Relaxed structures: Cs2AuCuSe2

One point defect at a time was put into Cs2AuCuSe2: Au-on-Cs antisite; Cs-on-Au antisite; O interstitial. The perfect cell has 36 atoms. Its lattice was held, and the atoms relaxed.

Cs2AuCuSe2 (C2/m), relaxed in PBEsol:
{"group": "C2/m", "cell": {"a": 15.454, "b": 5.392, "c": 5.306, "beta": 90.86}, "sites": [["Au", "2c", 0, 0, 0.5], ["Cs", "4i", 0.1425, 0.5, 0.7347], ["Cu", "2a", 0, 0, 0], ["Se", "4i", 0.1258, 0, 0.225]]}

A neutral Au-on-Cs antisite in Cs2AuCuSe2 (C2/m), 36-atom cell, relaxed in PBEsol:
36
Lattice="0.1816 0 -10.6108 7.7268 -8.0878 0.0156 -7.7268 -8.0878 -0.0156" pbc="T T T"
Cu 0.002 -10.547 -10.605
Cu 7.709 -8.088 -10.58
Cu 0.002 -5.628 -10.605
Au 1.857 -8.088 -9.461
Se 1.951 -10.514 -9.419
Se -5.847 -8.088 -9.391
Se 1.951 -5.661 -9.419
Cs -2.134 -13.47 -9.215
Cs -2.134 -2.706 -9.215
Au -0.017 -10.69 -7.946
Au 7.64 -8.088 -7.912
Au -0.017 -5.485 -7.946
Cs 2.277 -13.593 -6.74
Cs 2.277 -2.583 -6.74
Se -1.901 -10.9 -6.437
Se 5.699 -8.088 -6.42
Se -1.901 -5.276 -6.437
Cs 2.158 -8.088 -6.162
Cu 0.04 -10.967 -5.288
Cu 7.656 -8.088 -5.265
Cu 0.04 -5.208 -5.288
Se 1.964 -11.06 -4.088
Se -5.858 -8.088 -4.11
Se 1.964 -5.115 -4.088
Cs -2.216 -13.483 -3.877
Cs -2.237 -8.088 -3.901
Cs -2.216 -2.693 -3.877
Au -0.021 -10.902 -2.643
Au 7.626 -8.088 -2.618
Au -0.021 -5.274 -2.643
Cs 2.242 -8.088 -2.08
Cs 2.168 -13.581 -1.358
Cs 2.168 -2.594 -1.358
Se -2.024 -10.79 -1.259
Se -2.024 -5.386 -1.259
Se 5.626 -8.088 -1.196

A neutral Au-on-Cs antisite in Cs2AuCuSe2 (C2/m), 36-atom cell, relaxed in r2SCAN:
36
Lattice="0.2025 0 -10.7192 7.8438 -8.2108 0.0025 -7.8438 -8.2108 -0.0025" pbc="T T T"
Cu 0.023 -10.722 -10.713
Cu 7.837 -8.211 -10.704
Cu 0.023 -5.7 -10.713
Au 1.91 -8.211 -9.553
Se 1.978 -10.653 -9.514
Se -5.951 -8.211 -9.476
Se 1.978 -5.769 -9.514
Cs -2.165 -13.68 -9.296
Cs -2.165 -2.741 -9.296
Au -0.002 -10.845 -8.029
Au 7.769 -8.211 -8.003
Au -0.002 -5.577 -8.029
Cs 2.334 -13.793 -6.83
Cs 2.334 -2.629 -6.83
Se -1.892 -11.059 -6.508
Se 5.813 -8.211 -6.503
Se -1.892 -5.362 -6.508
Cs 2.205 -8.211 -6.218
Cu 0.048 -11.135 -5.342
Cu 7.776 -8.211 -5.334
Cu 0.048 -5.287 -5.342
Se 1.977 -11.232 -4.13
Se -5.969 -8.211 -4.141
Se 1.977 -5.189 -4.13
Cs -2.248 -13.686 -3.913
Cs -2.274 -8.211 -3.93
Cs -2.248 -2.735 -3.913
Au -0.016 -11.07 -2.67
Au 7.743 -8.211 -2.66
Au -0.016 -5.351 -2.67
Cs 2.284 -8.211 -2.105
Cs 2.212 -13.785 -1.365
Cs 2.212 -2.636 -1.365
Se -2.025 -10.972 -1.27
Se -2.025 -5.449 -1.27
Se 5.732 -8.211 -1.227

A neutral Cs-on-Au antisite in Cs2AuCuSe2 (C2/m), 36-atom cell, relaxed in PBEsol:
36
Lattice="0.1816 0 -10.6108 7.7268 -8.0878 0.0156 -7.7268 -8.0878 -0.0156" pbc="T T T"
Cu 0.204 -11.047 -10.446
Se -5.279 -8.784 -9.781
Se 1.895 -5.516 -9.542
Se 2.106 -11.17 -9.211
Cs -2.008 -8.162 -9.234
Cs -2.631 -13.187 -9.066
Cs -1.977 -2.577 -9.123
Cs 0.559 -14.559 -8.348
Au 0.02 -5.435 -8.008
Au 0.121 -10.971 -7.784
Cs 2.284 -8.118 -6.752
Cs 2.137 -2.675 -6.845
Se 5.745 -8.031 -6.567
Se -1.866 -5.381 -6.477
Se -1.86 -10.8 -6.363
Cs 2.657 -13.069 -5.895
Cu 7.643 -8.065 -5.395
Cu 0.082 -5.458 -5.345
Cu 0.049 -10.663 -5.142
Se -5.811 -8.096 -4.361
Se 1.976 -5.592 -4.126
Cs -2.201 -13.558 -3.916
Se 1.969 -10.435 -3.933
Cs -2.105 -2.533 -3.889
Cs -2.188 -8.129 -3.808
Au 0.058 -16.137 -2.74
Au -0.032 -5.45 -2.717
Au 0.039 -10.793 -2.489
Cs 2.325 -2.875 -1.765
Se -2.07 -5.295 -1.352
Cs 2.209 -13.686 -1.334
Cs 2.302 -8.122 -1.288
Se -1.899 -10.954 -1.04
Se 6.004 -7.965 -1.027
Cu 0.288 -0.457 -0.165
Cu -0.213 -5.387 -0.085

A neutral O interstitial in Cs2AuCuSe2 (C2/m), 36-atom cell, relaxed in PBEsol:
37
Lattice="0.1816 0 -10.6108 7.7268 -8.0878 0.0156 -7.7268 -8.0878 -0.0156" pbc="T T T"
Se 2.04 -10.702 -9.404
Se -5.634 -8.046 -9.428
Se 2.105 -5.342 -9.424
Cs -2.081 -2.724 -9.411
Cs -2.04 -13.436 -9.229
Cs -2.131 -8.113 -9.069
Au 0.072 -10.743 -7.96
Au 7.826 -8.058 -7.965
Au 0.115 -5.366 -7.985
Cs 2.273 -13.425 -6.722
Cs 2.331 -8.07 -6.729
Cs 2.235 -2.648 -6.732
Se -1.914 -10.808 -6.519
Se 5.867 -8.064 -6.503
Se -1.847 -5.367 -6.525
Cu 0.015 -10.747 -5.323
Cu 7.789 -8.064 -5.308
Cu 0.077 -5.36 -5.331
Se -5.724 -8.053 -4.161
Se 1.941 -10.709 -4.139
Cs -2.202 -8.113 -4.054
Se 2.012 -5.335 -4.144
Cs -2.127 -13.444 -3.914
Cs -2.183 -2.729 -3.744
Au 0.051 -16.106 -2.673
Au -0.014 -10.679 -2.667
Au 0.065 -5.457 -2.678
Cs 2.217 -13.337 -1.411
Cs 2.293 -8.113 -1.42
Cs 2.215 -2.618 -1.43
O -2.81 -4.137 -1.269
Se -1.976 -10.627 -1.204
Se 5.811 -7.954 -1.203
Se -1.904 -5.647 -1.227
Cu 0.003 -16.096 -0.018
Cu -0.054 -10.668 -0.007
Cu 0.023 -5.425 -0.019

A neutral O interstitial in Cs2AuCuSe2 (C2/m), 36-atom cell, relaxed in r2SCAN:
37
Lattice="0.2025 0 -10.7192 7.8438 -8.2108 0.0025 -7.8438 -8.2108 -0.0025" pbc="T T T"
Se 2.062 -10.863 -9.501
Se -5.725 -8.162 -9.512
Se 2.122 -5.423 -9.522
Cs -2.104 -2.758 -9.484
Cs -2.066 -13.643 -9.316
Cs -2.152 -8.24 -9.166
Au 7.962 -8.18 -8.06
Au 0.128 -5.449 -8.065
Au 0.088 -10.907 -8.042
Cs 2.327 -13.626 -6.801
Cs 2.383 -8.189 -6.804
Cs 2.287 -2.69 -6.806
Se -1.907 -10.975 -6.588
Se 5.993 -8.195 -6.586
Se -1.842 -5.451 -6.592
Cu 0.026 -10.912 -5.381
Cu 7.917 -8.185 -5.375
Cu 0.083 -5.444 -5.382
Se 1.955 -10.87 -4.182
Se -5.827 -8.167 -4.188
Se 2.017 -5.417 -4.174
Cs -2.236 -8.24 -4.083
Cs -2.165 -13.648 -3.946
Cs -2.216 -2.761 -3.786
Au 0.056 -16.346 -2.701
Au -0.008 -10.848 -2.696
Au 0.056 -5.539 -2.701
Cs 2.25 -2.658 -1.452
Cs 2.28 -13.541 -1.437
Cs 2.338 -8.233 -1.444
O -2.81 -4.206 -1.275
Se -1.981 -10.806 -1.222
Se 5.926 -8.08 -1.229
Se -1.918 -5.721 -1.236
Cu 0.004 -16.337 -0.018
Cu -0.056 -10.839 -0.01
Cu 0.012 -5.508 -0.015
